Relaxed surfaces of NiAs2O6 (P-31m)

Miller indices refer to the conventional cell with roughly a = 4.8 Å, c = 4.4 Å. A slab's termination, or an adsorbate's site, needn't be the most stable one. Unless it was free, the lattice is the bulk crystal's, which may come from another functional.

A (0001) slab (16 As, 8 Ni and 48 O atoms), relaxed in r2SCAN+U:
72
Lattice="4.7742 0 0 0 8.2692 0 0 0 31.7739" pbc="T T F"
Ni 0 0 7.569
O 2.981 0 8.144
O 0.912 1.54 8.156
O 3.297 2.546 8.178
O 0.594 4.135 8.199
O 3.297 5.724 8.178
O 0.912 6.729 8.156
As 2.415 1.417 9.228
As 4.754 2.796 9.183
As 4.754 5.473 9.183
As 2.415 6.852 9.228
O 1.721 0 10.17
O 3.946 1.461 10.215
O 1.517 2.643 10.208
O 4.076 4.135 10.243
O 1.517 5.627 10.208
O 3.946 6.808 10.215
Ni 2.38 4.135 11.438
Ni 0.006 0 11.455
O 3.04 0 12.654
O 0.866 1.498 12.656
O 3.251 2.635 12.655
O 0.658 4.135 12.656
O 3.251 5.634 12.655
O 0.866 6.772 12.656
As 2.387 1.378 13.664
As 4.773 2.757 13.661
As 4.773 5.513 13.661
As 2.387 6.891 13.664
O 1.728 0 14.671
O 3.911 1.496 14.669
O 1.522 2.638 14.669
O 4.113 4.135 14.668
O 1.522 5.631 14.669
O 3.911 6.774 14.669
Ni 0.001 0 15.888
Ni 2.386 4.135 15.886
O 3.048 0 17.106
O 0.865 1.496 17.105
O 3.25 2.639 17.105
O 0.659 4.135 17.103
O 3.25 5.63 17.105
O 0.865 6.773 17.105
As 2.388 1.378 18.113
As 0 2.756 18.11
As 0 5.513 18.11
As 2.388 6.891 18.113
O 1.729 0 19.118
O 3.911 1.5 19.119
O 1.521 2.637 19.118
O 4.121 4.135 19.12
O 1.521 5.632 19.118
O 3.911 6.77 19.119
Ni 0.008 0 20.336
Ni 2.381 4.135 20.319
O 3.085 0 21.531
O 0.87 1.492 21.566
O 3.216 2.674 21.559
O 0.666 4.135 21.604
O 3.216 5.595 21.559
O 0.87 6.777 21.566
As 4.747 2.718 22.546
As 4.747 5.552 22.546
As 2.408 1.338 22.59
As 2.408 6.931 22.59
O 1.793 0 23.575
O 3.865 1.589 23.596
O 1.475 2.595 23.618
O 4.18 4.135 23.629
O 1.475 5.675 23.618
O 3.865 6.68 23.596
Ni 2.387 4.135 24.205

A (0001) slab (8 As, 4 Ni and 24 O atoms, net moment 1.5 μB), relaxed in r2SCAN+U with the first 18 atoms held:
36
Lattice="4.7742 0 0 -2.3871 4.1346 0 0 0 30.5564" pbc="T T F"
O 3.046 0 11.438
O 0.864 1.497 11.438
O -1.523 2.638 11.438
As 2.387 1.378 12.445
As 0 2.756 12.445
O 1.729 0 13.452
O -0.864 1.497 13.452
O 1.523 2.638 13.452
Ni 0 0 14.669
O 3.046 0 15.887
O 0.864 1.497 15.887
O -1.523 2.638 15.887
As 2.387 1.378 16.894
As 0 2.756 16.894
O 1.729 0 17.9
O -0.864 1.497 17.9
O 1.523 2.638 17.9
Ni 0 0 19.118
O 3.019 0 7.018
O 0.878 1.52 7.018
O -1.51 2.615 7.018
As 2.387 1.378 7.95
As 0 2.756 7.95
O 1.691 0 9.026
O -0.845 1.464 9.026
O 1.542 2.67 9.026
Ni 0 0 10.124
O 3.086 0 20.42
O 0.844 1.462 20.42
O -1.543 2.673 20.42
As 2.387 1.378 21.391
As 0 2.756 21.391
O 1.818 0 22.474
O -0.909 1.574 22.474
O 1.478 2.56 22.474
Ni 0 0 23.147

A (10-12) slab (24 As, 12 Ni and 72 O atoms), relaxed in r2SCAN+U:
108
Lattice="4.7742 0 0 0 18.7797 0 0 0 25.5471" pbc="T T F"
O 2.8 0.9 6.894
O 2.8 10.29 6.893
O 1.978 3.896 7.141
O 1.978 13.286 7.14
O 0.874 8.598 7.584
O 0.873 17.989 7.585
As 2.676 2.481 7.7
As 2.676 11.871 7.699
O 3.24 7.612 8.049
O 3.239 17.003 8.049
Ni 2.359 5.666 8.057
Ni 2.358 15.056 8.057
O 4.186 2.85 8.236
O 4.186 12.24 8.236
As 2.329 9.254 8.371
As 2.329 18.644 8.372
O 0.605 6.242 8.844
O 0.604 15.632 8.844
O 1.716 1.574 8.903
O 1.716 10.963 8.903
As 4.761 8.008 9.027
As 4.76 17.398 9.028
O 3.875 0.174 9.325
O 3.875 9.564 9.324
O 3.246 4.983 9.686
O 3.246 14.373 9.686
Ni 0.024 2.084 9.906
O 1.51 8.556 9.902
Ni 0.024 11.474 9.906
O 1.51 17.946 9.903
O 0.894 4.02 10.222
O 0.894 13.41 10.222
As 0.003 5.596 10.469
As 0.003 14.986 10.469
O 4.1 7.276 10.604
O 4.1 16.666 10.604
O 3.052 2.714 10.96
O 3.052 12.103 10.96
As 2.387 4.398 11.201
As 2.386 13.788 11.2
O 1.521 6.005 11.406
O 1.521 15.395 11.406
O 0.869 1.366 11.628
O 0.869 10.756 11.628
Ni 2.38 7.882 11.706
Ni 2.38 17.272 11.706
O 3.921 4.986 11.983
O 3.921 14.376 11.983
O 3.255 0.375 12.122
O 3.256 9.765 12.121
As 2.39 1.957 12.463
As 2.39 11.346 12.462
O 1.726 3.657 12.729
O 1.726 13.047 12.728
O 0.661 8.414 12.818
O 0.661 17.804 12.819
As 4.771 0.725 13.085
As 4.772 10.114 13.084
O 3.906 2.306 13.426
O 3.906 11.696 13.425
O 3.241 7.085 13.564
O 3.241 16.475 13.564
Ni 0.007 4.189 13.841
Ni 0.007 13.579 13.841
O 1.518 1.315 13.92
O 1.518 10.705 13.919
O 0.866 6.066 14.141
O 0.866 15.456 14.141
As 0 7.673 14.346
As 0.001 17.063 14.347
O 4.11 9.358 14.587
O 4.11 18.747 14.587
O 3.061 4.795 14.943
O 3.061 14.185 14.943
As 2.384 6.475 15.078
As 2.384 15.864 15.078
O 1.493 8.051 15.325
O 1.494 17.441 15.325
Ni 2.363 0.597 15.641
O 0.877 3.515 15.645
Ni 2.363 9.987 15.641
O 0.877 12.905 15.645
O 3.915 7.088 15.861
O 3.916 16.478 15.861
O 3.286 2.507 16.223
O 3.287 11.897 16.222
As 2.401 4.063 16.52
As 2.401 13.453 16.519
O 0.671 1.108 16.645
O 0.671 10.497 16.644
O 1.782 5.829 16.703
O 1.783 15.219 16.703
As 0.058 2.817 17.176
As 0.059 12.207 17.175
O 2.975 9.221 17.311
O 2.975 18.611 17.311
O 3.922 4.459 17.498
Ni 0.028 6.405 17.49
O 3.922 13.848 17.498
Ni 0.029 15.795 17.49
As 4.486 0.2 17.848
As 4.486 9.59 17.847
O 1.513 3.473 17.963
O 1.514 12.862 17.963
O 0.409 8.175 18.407
O 0.409 17.565 18.407
O 4.361 1.782 18.654
O 4.361 11.171 18.653

A (10-11) slab (16 As, 8 Ni and 48 O atoms), relaxed in r2SCAN+U:
72
Lattice="4.7742 0 0 0 12.1464 0 0 0 25.2717" pbc="T T F"
O 3.331 5.919 7.012
O 0.943 11.993 7.012
O 1.735 2.357 7.209
O 4.122 8.43 7.209
As 2.258 0.851 7.744
O 0.85 5.215 7.708
As 4.645 6.924 7.744
O 3.238 11.289 7.708
Ni 0.121 3.231 8.14
Ni 2.508 9.304 8.14
O 3.923 1.363 8.247
O 1.536 7.436 8.247
As 2.362 5.767 8.496
As 4.749 11.84 8.496
O 3.06 4.117 8.899
O 0.673 10.191 8.899
O 1.48 0.553 9.295
O 3.868 6.627 9.295
O 0.873 3.114 10.017
O 3.26 9.187 10.017
O 1.695 5.601 10.222
O 4.082 11.674 10.222
As 2.395 3.956 10.592
As 0.008 10.029 10.592
O 3.257 2.349 10.843
O 0.87 8.422 10.843
Ni 2.388 0.432 11.145
Ni 0.001 6.505 11.145
O 3.908 4.603 11.382
O 1.521 10.676 11.382
As 4.774 3.006 11.622
As 2.386 9.079 11.622
O 0.655 1.329 11.956
O 3.042 7.402 11.956
O 1.523 3.834 12.205
O 3.91 9.907 12.205
O 3.252 0.312 13.067
O 0.864 6.385 13.067
O 4.119 2.817 13.315
O 1.732 8.89 13.315
As 0.001 1.14 13.649
As 2.388 7.213 13.649
O 3.253 5.616 13.89
O 0.866 11.689 13.89
Ni 2.386 3.713 14.127
Ni 4.774 9.787 14.127
O 1.517 1.797 14.428
O 3.904 7.87 14.428
As 2.379 0.19 14.68
As 4.766 6.263 14.68
O 0.692 4.618 15.05
O 3.079 10.691 15.05
O 3.902 1.032 15.255
O 1.515 7.105 15.255
O 3.294 3.592 15.976
O 0.907 9.665 15.976
O 1.715 0.028 16.373
O 4.102 6.101 16.373
As 0.026 4.452 16.776
As 2.413 10.525 16.776
O 0.851 2.782 17.025
O 3.238 8.856 17.025
Ni 4.653 0.914 17.132
Ni 2.266 6.988 17.132
As 2.516 3.295 17.528
As 0.129 9.368 17.528
O 1.537 5.003 17.564
O 3.924 11.077 17.564
O 3.04 1.789 18.062
O 0.653 7.862 18.062
O 3.831 4.299 18.26
O 1.444 10.373 18.26

A (2-1-12) slab (28 As, 14 Ni and 84 O atoms), relaxed in r2SCAN+U:
126
Lattice="8.2692 0 0 0 13.051 0 0 0 26.1149" pbc="T T F"
O 0 0.496 7.092
O 0 7.021 7.091
O 1.545 5.039 7.819
O 6.724 5.039 7.819
O 1.545 11.564 7.819
O 6.724 11.564 7.819
Ni 0 3.783 8.212
Ni 0 10.308 8.212
As 1.305 0.12 8.279
As 6.964 0.12 8.279
As 1.305 6.645 8.279
As 6.964 6.645 8.279
O 1.561 1.973 8.375
O 6.708 1.973 8.375
O 1.561 8.498 8.375
O 6.708 8.498 8.375
O 4.135 2.315 8.593
O 4.135 8.841 8.593
O 2.731 0.175 9.406
O 5.539 0.175 9.406
O 2.731 6.701 9.406
O 5.539 6.701 9.406
O 0 0.054 9.523
O 0 6.58 9.523
As 2.79 2.014 9.712
As 5.479 2.014 9.712
As 2.79 8.54 9.712
As 5.479 8.54 9.712
Ni 4.135 5.253 9.912
Ni 4.135 11.779 9.912
O 2.629 3.821 10.08
O 5.64 3.821 10.08
O 2.629 10.346 10.08
O 5.64 10.346 10.08
O 0 3.943 10.23
O 0 10.469 10.23
O 4.135 1.793 10.958
O 4.135 8.318 10.958
O 1.512 1.934 11.063
O 6.757 1.934 11.063
O 1.512 8.459 11.063
O 6.757 8.459 11.063
As 1.391 3.718 11.403
As 6.878 3.718 11.403
As 1.391 10.243 11.403
As 6.879 10.243 11.403
Ni 0 0.495 11.498
Ni 0 7.02 11.498
O 1.498 5.531 11.731
O 6.771 5.531 11.731
O 1.498 12.057 11.731
O 6.771 12.057 11.731
O 4.135 5.69 11.886
O 4.135 12.216 11.886
O 0 3.498 12.579
O 0 10.024 12.579
O 2.635 3.668 12.745
O 5.634 3.668 12.745
O 2.635 10.193 12.745
O 5.634 10.193 12.745
Ni 4.135 2.207 13.057
As 2.742 5.47 13.057
As 5.527 5.47 13.057
Ni 4.135 8.732 13.057
As 2.742 11.995 13.057
As 5.527 11.995 13.057
O 2.635 0.746 13.37
O 5.634 0.746 13.37
O 2.635 7.272 13.37
O 5.634 7.272 13.37
O 0 0.916 13.536
O 0 7.441 13.536
O 4.135 5.249 14.228
O 4.135 11.775 14.228
O 1.498 5.408 14.384
O 6.771 5.408 14.384
O 1.498 11.934 14.384
O 6.771 11.934 14.384
Ni 0 3.919 14.617
Ni 0 10.444 14.617
As 1.391 0.696 14.712
As 6.878 0.696 14.712
As 1.391 7.222 14.712
As 6.879 7.222 14.712
O 1.512 2.48 15.051
O 6.757 2.48 15.051
O 1.512 9.006 15.051
O 6.757 9.006 15.051
O 4.135 2.621 15.157
O 4.135 9.146 15.157
O 0 0.471 15.885
O 0 6.996 15.885
O 2.629 0.593 16.035
O 5.64 0.593 16.035
O 2.629 7.118 16.035
O 5.64 7.118 16.035
Ni 4.135 5.686 16.203
Ni 4.135 12.212 16.203
As 2.79 2.399 16.403
As 5.479 2.399 16.403
As 2.79 8.925 16.403
As 5.479 8.925 16.403
O 0 4.36 16.591
O 0 10.885 16.592
O 2.731 4.238 16.709
O 5.539 4.238 16.709
O 2.731 10.764 16.709
O 5.539 10.764 16.709
O 4.135 2.098 17.522
O 4.135 8.624 17.522
O 1.561 2.441 17.739
O 6.708 2.441 17.739
O 1.561 8.966 17.739
O 6.708 8.966 17.739
As 1.305 4.294 17.836
As 6.964 4.294 17.836
As 1.305 10.819 17.835
As 6.964 10.819 17.835
Ni 0 0.631 17.903
Ni 0 7.157 17.903
O 1.545 5.901 18.296
O 6.724 5.901 18.296
O 1.545 12.426 18.296
O 6.724 12.426 18.296
O 0 3.918 19.023
O 0 10.443 19.023
